Relaxed structures: Pbca HfO2(010) on R-3 ZnPdF6(01-12)

1 cell of HfO2(010) on 1 of ZnPdF6(01-12), with [100] along [2-1-10]; the film is strained by +2.5% and −3.4% in the plane and +0.1% along its normal. The learned potential PET-MAD placed the film on the substrate, for up to three pairs of terminations. DFT then relaxed up to 6 Å on each side of the interface, with the rest of the substrate held and the rest of the film rigid, and the same atoms of each slab alone.

The interface (36 F, 16 Hf, 32 O, 6 Pd and 6 Zn atoms), relaxed in r2SCAN+rVV10:
96
Lattice="4.8644 0 0 0 5.3466 0 0 0 56" pbc="T T F"
F 0.698 2.516 7.471
F 3.981 0.674 8.614
F 3.308 3.334 8.626
Pd 4.851 2.309 9.174
Zn 2.501 4.956 9.367
F 1.531 1.282 9.7
F 0.833 3.961 9.711
F 4.111 2.07 10.987
F 3.252 4.756 11.159
F 0.893 0.148 12.273
F 1.63 2.868 12.299
Zn 4.852 1.846 12.837
Pd 2.436 4.516 12.881
F 3.228 0.827 13.429
F 3.995 3.555 13.445
F 1.665 4.279 14.618
F 0.767 1.618 14.71
F 3.301 2.342 15.883
F 4.069 5.07 15.899
Pd 0 1.382 16.456
Zn 2.432 4.055 16.456
F 1.563 0.421 17.03
F 0.796 3.04 17.014
F 4.097 1.145 18.203
F 3.2 3.83 18.295
F 1.636 1.936 19.484
F 0.869 4.555 19.468
Zn 0 0.921 20.041
Pd 2.432 3.594 20.041
F 3.995 2.634 20.614
F 3.228 5.253 20.599
F 1.665 3.358 21.787
F 0.767 0.697 21.879
F 3.301 1.421 23.052
F 4.069 4.149 23.068
Pd 0.001 0.463 23.629
Zn 2.429 3.139 23.598
F 0.789 2.124 24.16
F 1.58 4.861 24.173
F 4.123 0.244 25.39
F 3.135 2.769 25.434
F 0.728 3.699 26.418
F 1.443 1.128 26.727
Pd 2.259 2.823 27.122
Zn 4.79 0.039 27.339
F 2.973 4.537 27.434
F 3.858 2.05 27.981
F 1.389 3.04 28.827
O 4.706 5.151 29.249
O 2.21 0.733 29.465
Hf 3.871 1.301 30.341
Hf 1.467 4.532 30.372
O 0.253 2.808 31.248
O 2.715 3.022 31.225
O 0.29 0.24 31.727
O 2.756 0.227 31.815
Hf 1.511 1.787 32.632
Hf 3.948 4.03 32.665
O 3.385 2.231 33.575
O 0.974 3.601 33.563
O 0.96 0.93 34.406
O 3.407 4.888 34.444
Hf 3.943 1.385 35.343
Hf 1.511 4.449 35.343
O 2.689 2.852 36.251
O 0.257 2.981 36.252
O 0.28 0.184 36.732
O 2.712 0.304 36.732
Hf 1.458 1.774 37.641
Hf 3.89 4.06 37.641
O 4.443 2.231 38.559
O 2.009 3.604 38.557
O 2.01 0.93 39.414
O 4.443 4.904 39.413
Hf 3.891 1.386 40.332
Hf 1.459 4.448 40.33
O 0.281 2.855 41.24
O 2.712 2.979 41.24
O 2.689 0.18 41.721
O 0.257 0.306 41.72
Hf 1.511 1.773 42.629
Hf 3.945 4.06 42.629
O 3.391 2.223 43.551
O 0.959 3.611 43.552
O 0.948 0.921 44.406
O 3.381 4.913 44.408
Hf 3.934 1.344 45.329
Hf 1.503 4.49 45.331
O 0.315 2.92 46.167
O 2.747 2.913 46.166
O 0.24 0.117 46.771
O 2.671 0.37 46.768
Hf 1.411 1.921 47.59
Hf 3.843 3.912 47.591
O 2.155 3.507 48.547
O 4.59 2.33 48.551

The strained slab of Pbca HfO2(010) alone (16 Hf and 32 O atoms), relaxed in r2SCAN+rVV10:
48
Lattice="4.8644 0 0 0 5.3466 0 0 0 33.6" pbc="T T F"
O 2.154 0.861 7.264
O 4.586 4.994 7.263
Hf 3.862 1.248 8.196
Hf 1.43 4.607 8.197
O 0.253 2.799 9.027
O 2.686 3.057 9.028
O 2.757 0.248 9.628
O 0.324 0.26 9.628
Hf 1.512 1.823 10.46
Hf 3.944 4.032 10.46
O 3.397 2.245 11.381
O 0.964 3.61 11.381
O 0.977 0.953 12.243
O 3.409 4.902 12.243
Hf 3.951 1.395 13.157
Hf 1.519 4.46 13.157
O 2.696 2.863 14.065
O 0.265 2.991 14.066
O 0.287 0.195 14.546
O 2.719 0.314 14.546
Hf 1.466 1.784 15.455
Hf 3.898 4.071 15.455
O 4.451 2.242 16.373
O 2.017 3.615 16.371
O 2.018 0.941 17.228
O 4.451 4.915 17.227
Hf 3.898 1.397 18.146
Hf 1.467 4.459 18.144
O 0.289 2.866 19.054
O 2.72 2.99 19.053
O 2.697 0.191 19.535
O 0.265 0.317 19.534
Hf 1.519 1.784 20.443
Hf 3.952 4.07 20.443
O 3.399 2.234 21.365
O 0.967 3.622 21.366
O 0.956 0.932 22.221
O 3.389 4.923 22.222
Hf 3.942 1.355 23.143
Hf 1.51 4.5 23.145
O 0.322 2.931 23.981
O 2.755 2.924 23.98
O 0.248 0.128 24.585
O 2.679 0.38 24.582
Hf 1.419 1.931 25.404
Hf 3.851 3.923 25.405
O 4.598 2.341 26.365
O 2.163 3.518 26.361
